Relaxed structures from a DFT study of O on Te's site at the perfect screw dislocation in CdTe (F-43m)

They can include metastable forms and reference structures, such as a clean host or a free molecule. Learned potentials proposed many of the starting structures, and made any amorphous part.

The defect in the dipole's cell (Cd288OTe287, charge +1), relaxed in r2SCAN:
576
Lattice="24.4714 -22.6404 2.3182 23.7863 22.6404 -2.3204 0 0 18.5481" pbc="T T T"
Te 14.269 10.814 -1.106
Cd 33.034 11.833 -0.911
Cd 30.352 8.052 -0.809
Cd 16.951 11.703 -0.797
Te 27.675 7.102 -0.668
Cd 22.293 7.985 -0.651
Te 30.353 10.89 -0.73
Te 16.972 14.532 -0.692
Te 22.299 10.823 -0.646
Cd 24.969 11.791 -0.622
Te 24.958 14.627 -0.464
Cd 19.622 15.514 -0.495
Cd 27.628 15.592 -0.521
Te 19.558 18.338 -0.179
Te 27.562 18.423 -0.235
Cd 22.21 19.322 -0.141
Te 2.271 -0.471 0.225
Cd 45.136 0.425 0.327
Cd 4.929 0.508 0.28
Cd 14.444 -3.31 0.483
Te 42.48 -0.562 0.46
Te 10.292 -0.442 0.51
Te 4.894 3.335 0.549
Te 36.137 -4.197 0.667
Cd 37.099 0.357 0.848
Cd 39.749 4.174 0.779
Cd 7.559 4.289 0.752
Te 7.564 7.123 0.809
Cd 36.107 -7.006 1.008
Te 37.081 3.208 1.018
Te 39.737 7.017 0.973
Cd 10.248 8.025 1.087
Cd 34.38 8.013 1.222
Cd 12.925 11.786 1.185
Te 12.938 3.246 1.293
Cd 11.914 -6.972 1.405
Cd 12.913 0.41 1.402
Te 15.605 7.016 1.369
Te 34.371 10.856 1.381
Cd 15.623 4.176 1.543
Cd 31.731 4.218 1.469
Te 31.707 7.067 1.472
Te 18.292 10.78 1.537
Te 9.243 -7.964 1.608
Cd 18.285 7.944 1.57
Cd 26.318 8.03 1.649
Cd 28.995 11.829 1.598
Te 11.925 -4.134 1.727
Te 34.454 -0.473 1.73
Te 20.982 3.255 1.732
Te 29.044 3.319 1.725
Te 23.646 7.063 1.672
Te 26.321 10.867 1.69
Cd 20.959 11.745 1.68
Cd 23.65 4.228 1.786
Te 20.953 14.58 1.826
Te 28.985 14.666 1.78
Cd 38.597 -3.383 1.941
Te 18.345 -0.559 1.858
Cd 23.616 15.554 1.874
Cd 6.442 -3.239 1.979
Cd 21.006 0.422 1.975
Cd 29.084 0.491 1.965
Te 26.419 -0.476 2.051
Cd 26.21 19.357 2.117
Te 23.547 18.382 2.168
Te 23.913 -4.259 2.475
Cd 18.515 -3.347 2.517
Cd 26.584 -3.29 2.477
Te 46.52 -0.506 2.613
Te 6.276 -0.447 2.583
Cd 0.922 0.472 2.566
Te 31.959 -4.201 2.661
Cd 23.997 -18.415 2.833
Cd 23.96 -7.088 2.779
Te 15.864 -4.3 2.807
Cd 34.601 -3.192 2.752
Cd 41.085 0.356 2.827
Cd 8.922 0.532 2.834
Te 21.329 -19.384 2.902
Te 21.294 -8.055 2.856
Te 29.347 -7.978 2.86
Te 23.994 -15.579 2.965
Cd 26.665 -14.614 2.975
Te 26.673 -11.775 2.951
Cd 21.301 -10.893 2.982
Cd 29.346 -10.816 3.032
Cd 32.032 -7.042 2.992
Cd 18.626 -14.684 3.088
Te 18.629 -11.844 3.15
Cd 15.919 -7.123 3.109
Te 38.446 -0.67 3.097
Te 41.091 3.206 3.073
Te 8.915 3.356 3.083
Te 34.716 -11.774 3.26
Cd 38.4 7.999 3.312
Te 37.409 -8.019 3.37
Cd 35.737 4.211 3.353
Te 11.589 7.059 3.432
Cd 13.256 -10.827 3.501
Te 35.725 7.054 3.519
Te 14.258 10.83 3.538
Cd 11.589 4.216 3.579
Te 13.252 -7.984 3.678
Cd 14.267 7.99 3.666
Cd 33.035 11.836 3.72
Te 33.055 3.349 3.819
Cd 30.355 8.049 3.787
Cd 16.94 11.728 3.84
Cd 40.07 -7.146 3.914
Te 14.305 -0.654 3.851
Te 16.953 3.213 3.894
Te 19.629 7.011 3.903
Te 30.356 10.888 3.891
Te 16.934 14.562 3.931
Cd 7.879 -7.031 3.953
Cd 33.06 0.525 4.011
Cd 19.627 4.171 4.04
Cd 27.681 4.263 4.033
Te 27.68 7.098 3.955
Cd 22.299 7.981 3.993
Te 22.302 10.819 4.003
Cd 24.973 11.788 4.021
Cd 16.949 0.364 4.136
Te 25.013 3.297 4.107
Cd 19.597 15.516 4.145
Cd 27.63 15.591 4.122
Te 40.034 -4.326 4.241
Cd 10.449 -3.182 4.181
Te 24.96 14.624 4.184
Te 7.804 -4.19 4.263
Te 22.383 -0.51 4.316
Te 30.412 -0.446 4.317
Cd 25.044 0.467 4.34
Te 27.558 18.422 4.418
Cd 42.68 -3.352 4.47
Te 19.53 18.341 4.472
Cd 22.189 19.319 4.506
Te 19.872 -4.298 4.847
Te 27.912 -4.222 4.842
Cd 22.528 -3.322 4.761
Cd 30.571 -3.234 4.917
Te 2.275 -0.468 4.867
Cd 4.932 0.511 4.92
Cd 45.16 0.428 4.962
Te 25.355 -19.339 5.141
Te 25.31 -8.018 5.111
Cd 14.451 -3.308 5.121
Te 42.503 -0.56 5.092
Cd 19.971 -18.461 5.24
Cd 28.02 -18.37 5.19
Cd 19.942 -7.124 5.172
Cd 27.978 -7.052 5.154
Te 36.097 -4.154 5.208
Te 10.293 -0.439 5.151
Te 4.897 3.339 5.188
Te 28.018 -15.534 5.296
Cd 22.642 -14.658 5.291
Te 22.649 -11.818 5.301
Cd 25.319 -10.855 5.264
Te 19.972 -15.621 5.395
Cd 30.69 -14.577 5.433
Te 30.699 -11.739 5.367
Te 17.275 -8.065 5.419
Te 33.381 -7.957 5.356
Cd 39.761 4.19 5.412
Cd 7.561 4.294 5.391
Te 7.565 7.129 5.446
Cd 17.28 -10.902 5.478
Cd 37.064 0.416 5.487
Cd 33.38 -10.8 5.553
Cd 36.053 -6.981 5.617
Te 37.079 3.251 5.647
Te 39.739 7.031 5.609
Cd 10.248 8.033 5.724
Te 14.6 -11.8 5.792
Cd 12.916 11.828 5.82
Te 12.94 3.254 5.935
Cd 34.387 8.035 5.858
Cd 11.917 -6.971 6.039
Cd 12.915 0.416 6.041
Te 15.596 7.042 6.02
Te 34.375 10.876 6.018
Cd 31.675 4.327 6.115
Te 31.693 7.152 6.113
Te 9.246 -7.961 6.241
Cd 15.619 4.198 6.185
Cd 18.282 7.956 6.206
Te 18.28 10.794 6.171
Cd 29.009 11.815 6.232
Te 23.661 7.055 6.31
Cd 26.333 8.021 6.283
Te 26.334 10.859 6.325
Cd 20.951 11.751 6.32
Te 11.93 -4.133 6.361
Te 34.425 -0.43 6.352
Te 20.996 3.25 6.373
Te 29.022 3.344 6.364
Cd 23.666 4.218 6.424
Te 28.995 14.654 6.414
Cd 38.584 -3.342 6.535
Te 18.356 -0.562 6.496
Te 20.934 14.586 6.466
Cd 23.601 15.555 6.512
Cd 6.437 -3.237 6.623
Cd 21.019 0.416 6.616
Cd 29.038 0.519 6.6
Te 26.386 -0.465 6.688
Te 23.514 18.382 6.823
Cd 26.182 19.354 6.762
Te 23.853 -4.269 7.109
Cd 26.498 -3.279 7.097
Cd 18.529 -3.348 7.159
Te 6.276 -0.443 7.224
Cd 0.922 0.471 7.207
Te 31.927 -4.182 7.289
Cd 34.57 -3.166 7.305
Te 46.518 -0.507 7.259
Cd 23.958 -7.096 7.422
Te 15.873 -4.295 7.445
Cd 41.11 0.373 7.446
Te 21.338 -19.381 7.539
Cd 24.005 -18.412 7.472
Te 21.29 -8.057 7.496
Te 29.334 -7.975 7.496
Cd 8.922 0.54 7.473
Te 23.999 -15.576 7.603
Cd 26.669 -14.611 7.614
Te 26.672 -11.773 7.589
Cd 21.301 -10.893 7.623
Cd 32.006 -7.024 7.635
Cd 18.63 -14.676 7.727
Cd 29.345 -10.815 7.671
Cd 15.924 -7.117 7.746
Te 38.457 -0.645 7.685
Te 41.094 3.218 7.707
Te 8.917 3.366 7.723
Te 18.628 -11.838 7.788
Te 34.716 -11.765 7.897
Cd 38.405 8.012 7.95
Te 37.37 -7.969 7.995
Cd 35.736 4.24 7.989
Cd 13.262 -10.815 8.138
Te 11.588 7.079 8.074
Cd 11.59 4.233 8.218
Te 35.727 7.078 8.157
Te 14.224 10.897 8.199
Te 13.256 -7.973 8.315
Cd 14.253 8.048 8.308
Te 33.03 3.444 8.436
Cd 33.041 11.837 8.365
Cd 40.042 -7.123 8.549
Te 14.308 -0.654 8.487
Te 16.96 3.211 8.521
Te 19.634 7.014 8.532
Cd 30.357 8.059 8.465
Te 30.359 10.897 8.543
Cd 16.927 11.737 8.475
Cd 7.885 -7.033 8.589
Cd 32.993 0.642 8.571
Te 27.682 7.104 8.604
Cd 22.305 7.977 8.623
Te 22.31 10.816 8.63
Te 16.912 14.573 8.557
Cd 19.631 4.174 8.673
Cd 27.685 4.271 8.691
Cd 24.98 11.783 8.651
Cd 10.457 -3.181 8.813
Cd 16.953 0.362 8.769
Te 25.019 3.297 8.756
Te 24.966 14.619 8.809
Cd 19.577 15.53 8.783
Cd 27.636 15.584 8.751
Te 39.967 -4.3 8.877
Te 7.813 -4.192 8.896
Te 30.387 -0.426 8.936
Te 22.388 -0.512 8.966
Cd 25.048 0.467 9.002
Te 27.568 18.416 9.04
Cd 42.633 -3.355 9.117
Te 19.447 18.348 9.144
Cd 22.12 19.313 9.155
Cd 22.54 -3.321 9.43
Te 19.88 -4.294 9.496
Te 27.809 -4.24 9.458
Cd 30.423 -3.229 9.482
Te 2.269 -0.469 9.51
Cd 45.144 0.426 9.602
Cd 4.927 0.513 9.56
Te 42.482 -0.557 9.73
Te 25.357 -19.339 9.781
Cd 28.022 -18.367 9.829
Te 25.309 -8.021 9.755
Cd 19.943 -7.12 9.812
Cd 27.984 -7.067 9.805
Te 36.075 -4.119 9.799
Cd 14.455 -3.307 9.759
Te 10.296 -0.439 9.785
Te 4.898 3.342 9.828
Cd 19.978 -18.456 9.875
Te 28.021 -15.531 9.935
Cd 22.648 -14.658 9.93
Te 22.651 -11.818 9.94
Cd 25.321 -10.858 9.906
Te 19.976 -15.617 10.032
Te 30.696 -11.732 10.008
Te 33.369 -7.951 9.985
Cd 39.764 4.202 10.05
Cd 7.561 4.306 10.03
Cd 30.691 -14.571 10.071
Cd 17.284 -10.896 10.118
Te 17.276 -8.06 10.058
Cd 37.132 0.43 10.078
Te 7.571 7.144 10.085
Cd 33.378 -10.797 10.189
Te 39.742 7.039 10.246
Cd 36.025 -6.956 10.27
Te 37.081 3.264 10.273
Te 14.602 -11.789 10.431
Cd 10.252 8.061 10.367
Cd 34.389 8.026 10.511
Cd 12.883 11.947 10.482
Te 12.941 3.255 10.567
Te 15.605 7.035 10.628
Cd 11.92 -6.968 10.679
Cd 12.916 0.417 10.675
Te 34.375 10.868 10.662
Cd 15.623 4.192 10.81
Cd 31.702 4.289 10.819
Te 31.701 7.124 10.776
Cd 18.285 7.962 10.835
Te 18.286 10.798 10.794
Te 9.25 -7.96 10.881
Te 34.396 -0.18 10.908
Te 23.658 7.059 10.948
Cd 26.329 8.025 10.928
Cd 20.958 11.749 10.943
Cd 29.005 11.822 10.878
Te 11.933 -4.131 10.999
Te 20.993 3.252 11.009
Te 29.033 3.343 11.018
Te 26.331 10.862 10.965
Cd 34.018 -2.903 11.135
Te 18.355 -0.561 11.134
Cd 23.661 4.223 11.065
Te 20.945 14.584 11.081
Te 28.994 14.659 11.053
Cd 23.61 15.55 11.137
Cd 38.548 -3.296 11.196
Cd 6.444 -3.239 11.252
Te 26.408 -0.471 11.343
Cd 21.016 0.42 11.258
Cd 29.059 0.519 11.256
Te 23.536 18.378 11.422
Cd 26.2 19.355 11.38
Te 23.893 -4.257 11.77
Cd 18.526 -3.347 11.801
Cd 26.557 -3.279 11.807
Cd 0.905 0.468 11.847
Te 31.742 -4.23 11.861
Te 46.498 -0.51 11.901
Te 6.277 -0.446 11.858
Cd 24.003 -18.413 12.111
Te 21.293 -8.052 12.135
Te 29.36 -7.968 12.145
Cd 23.958 -7.087 12.062
Te 15.872 -4.296 12.085
Cd 41.078 0.366 12.088
Cd 8.923 0.538 12.107
Te 21.335 -19.382 12.177
Te 24.003 -15.576 12.243
Te 26.682 -11.77 12.23
Cd 26.673 -14.609 12.255
Cd 21.304 -10.889 12.261
Cd 29.353 -10.808 12.322
Cd 32.063 -7.076 12.321
Te 38.414 -0.627 12.331
Te 41.086 3.213 12.342
Cd 18.635 -14.673 12.365
Te 18.632 -11.835 12.426
Cd 15.924 -7.119 12.386
Te 8.917 3.363 12.355
Te 34.715 -11.732 12.54
Cd 38.401 7.995 12.594
Te 37.301 -7.832 12.709
Cd 35.749 4.197 12.652
Te 11.591 7.072 12.703
Cd 13.261 -10.819 12.78
Te 35.728 7.041 12.801
Te 14.254 10.86 12.773
Cd 11.59 4.228 12.851
Cd 14.266 8.017 12.917
Te 13.256 -7.977 12.955
Cd 33.038 11.835 13.005
Te 14.305 -0.655 13.122
Te 33.064 3.342 13.123
Cd 30.354 8.055 13.11
Cd 16.936 11.755 13.097
Cd 40.028 -7.104 13.167
Cd 7.885 -7.033 13.227
Te 16.956 3.211 13.154
Te 19.629 7.015 13.164
Te 27.678 7.103 13.246
Te 30.356 10.893 13.184
Te 16.929 14.584 13.173
Cd 19.627 4.176 13.307
Cd 27.682 4.269 13.34
Cd 22.299 7.982 13.26
Te 22.304 10.82 13.264
Cd 24.975 11.786 13.289
Cd 10.457 -3.182 13.45
Cd 16.95 0.362 13.405
Cd 33.055 0.52 13.371
Te 25.015 3.299 13.395
Te 24.964 14.622 13.444
Cd 19.593 15.522 13.402
Cd 27.633 15.588 13.389
Te 7.812 -4.192 13.532
Te 39.793 -4.311 13.577
Te 22.39 -0.51 13.604
Te 30.408 -0.437 13.6
Cd 25.051 0.47 13.644
Te 19.514 18.349 13.694
Te 27.565 18.419 13.673
Cd 42.473 -3.364 13.783
Cd 22.175 19.321 13.752
Te 19.881 -4.296 14.135
Te 27.945 -4.21 14.139
Cd 22.538 -3.319 14.07
Te 2.269 -0.472 14.14
Cd 45.108 0.407 14.243
Cd 4.926 0.51 14.192
Cd 30.61 -3.205 14.26
Te 25.356 -19.339 14.42
Te 25.319 -8.011 14.389
Cd 27.988 -7.044 14.44
Cd 14.451 -3.308 14.397
Te 42.437 -0.565 14.38
Te 10.294 -0.44 14.42
Cd 19.97 -18.461 14.513
Cd 28.022 -18.356 14.466
Cd 25.325 -10.85 14.541
Cd 19.942 -7.122 14.451
Te 4.895 3.338 14.461
Te 28.039 -15.517 14.573
Cd 22.645 -14.656 14.566
Te 22.654 -11.816 14.577
Te 30.753 -11.689 14.645
Te 33.538 -7.823 14.648
Te 19.975 -15.621 14.671
Cd 30.71 -14.533 14.709
Te 17.276 -8.066 14.697
Cd 39.754 4.162 14.7
Cd 7.559 4.297 14.662
Te 7.566 7.133 14.719
Cd 17.28 -10.903 14.757
Cd 33.433 -10.68 14.832
Cd 37.074 0.346 14.827
Te 37.081 3.188 14.931
Te 39.734 7.007 14.886
Cd 10.247 8.044 14.994
Te 14.6 -11.804 15.071
Cd 36.219 -6.606 15.069
Cd 34.388 8.014 15.145
Cd 12.937 11.788 15.096
Te 12.939 3.251 15.202
Cd 11.917 -6.97 15.317
Cd 12.914 0.414 15.311
Te 15.601 7.03 15.26
Te 34.373 10.858 15.298
Cd 15.621 4.189 15.444
Te 31.703 7.105 15.412
Te 18.283 10.797 15.422
Te 9.247 -7.962 15.52
O 36.427 -4.534 15.535
Te 34.485 -0.708 15.528
Cd 31.711 4.272 15.459
Cd 18.28 7.96 15.467
Cd 28.999 11.822 15.516
Te 11.93 -4.133 15.637
Te 20.987 3.254 15.645
Te 23.651 7.061 15.585
Cd 26.322 8.027 15.566
Te 26.325 10.865 15.603
Cd 20.953 11.752 15.58
Te 29.035 3.334 15.657
Cd 23.655 4.226 15.702
Te 20.946 14.587 15.715
Te 28.989 14.66 15.691
Te 18.351 -0.562 15.769
Cd 23.611 15.556 15.773
Cd 6.443 -3.24 15.888
Cd 21.012 0.421 15.892
Cd 29.066 0.509 15.919
Cd 38.329 -3.695 16.038
Te 26.411 -0.474 15.98
Cd 26.202 19.356 16.016
Te 23.537 18.384 16.054
Te 23.904 -4.259 16.402
Cd 18.523 -3.348 16.437
Cd 26.568 -3.287 16.43
Te 32.082 -4.201 16.529
Cd 34.838 -3.494 16.453
Te 46.502 -0.509 16.527
Te 6.276 -0.448 16.492
Cd 0.908 0.467 16.477
Cd 23.989 -18.422 16.746
Cd 23.961 -7.089 16.697
Te 15.869 -4.299 16.722
Cd 8.922 0.533 16.743
Te 21.32 -19.397 16.815
Te 21.294 -8.056 16.771
Te 29.355 -7.976 16.77
Cd 41.008 0.301 16.751
Cd 43.734 4.156 16.83
Te 23.997 -15.583 16.877
Cd 26.668 -14.613 16.886
Te 26.682 -11.773 16.862
Cd 21.299 -10.894 16.897
Cd 29.357 -10.817 16.943
Cd 32.031 -7.048 16.899
Cd 18.623 -14.687 17.003
Cd 15.92 -7.122 17.023
Te 38.395 -0.797 17.022
Te 41.07 3.164 16.99
Te 8.914 3.357 16.991
Te 18.628 -11.847 17.064
Te 34.723 -11.754 17.165
Cd 38.394 7.984 17.227
Te 37.448 -8.024 17.299
Cd 35.736 4.181 17.281
Te 11.587 7.061 17.337
Cd 13.257 -10.824 17.417
Te 35.722 7.026 17.434
Cd 11.587 4.219 17.488
Te 13.253 -7.982 17.592
Cd 14.269 7.977 17.571
Te 33.084 3.217 17.704
Te 14.302 -0.657 17.758
Te 16.952 3.211 17.791
Te 19.623 7.017 17.801
Cd 40.095 -7.167 17.862
Cd 7.881 -7.033 17.865
Cd 33.16 0.355 17.856
Cd 19.621 4.178 17.943
Cd 16.946 0.362 18.039
Te 25.01 3.299 18.029
Cd 27.677 4.267 17.97
Cd 10.452 -3.184 18.088
Te 40.07 -4.353 18.196
Te 7.808 -4.192 18.17
Te 22.386 -0.51 18.237
Te 30.455 -0.468 18.217
Cd 25.047 0.469 18.273
Cd 42.702 -3.346 18.374
Te 27.982 -4.22 18.744
Cd 22.541 -3.321 18.698
Te 19.882 -4.296 18.768
Cd 30.669 -3.252 18.811
Te 25.322 -8.015 19.023
Te 25.349 -19.343 19.052
Cd 28.016 -18.371 19.101
Cd 19.94 -7.123 19.085
Cd 27.993 -7.049 19.071
Te 28.018 -15.535 19.208
Cd 22.636 -14.666 19.199
Te 22.652 -11.824 19.211
Cd 25.323 -10.854 19.173
Te 19.966 -15.639 19.306
Cd 30.69 -14.576 19.346
Te 30.706 -11.738 19.28
Te 17.274 -8.07 19.331
Te 33.409 -7.954 19.259
Cd 17.276 -10.907 19.391
Cd 33.388 -10.791 19.464
Te 14.597 -11.812 19.704
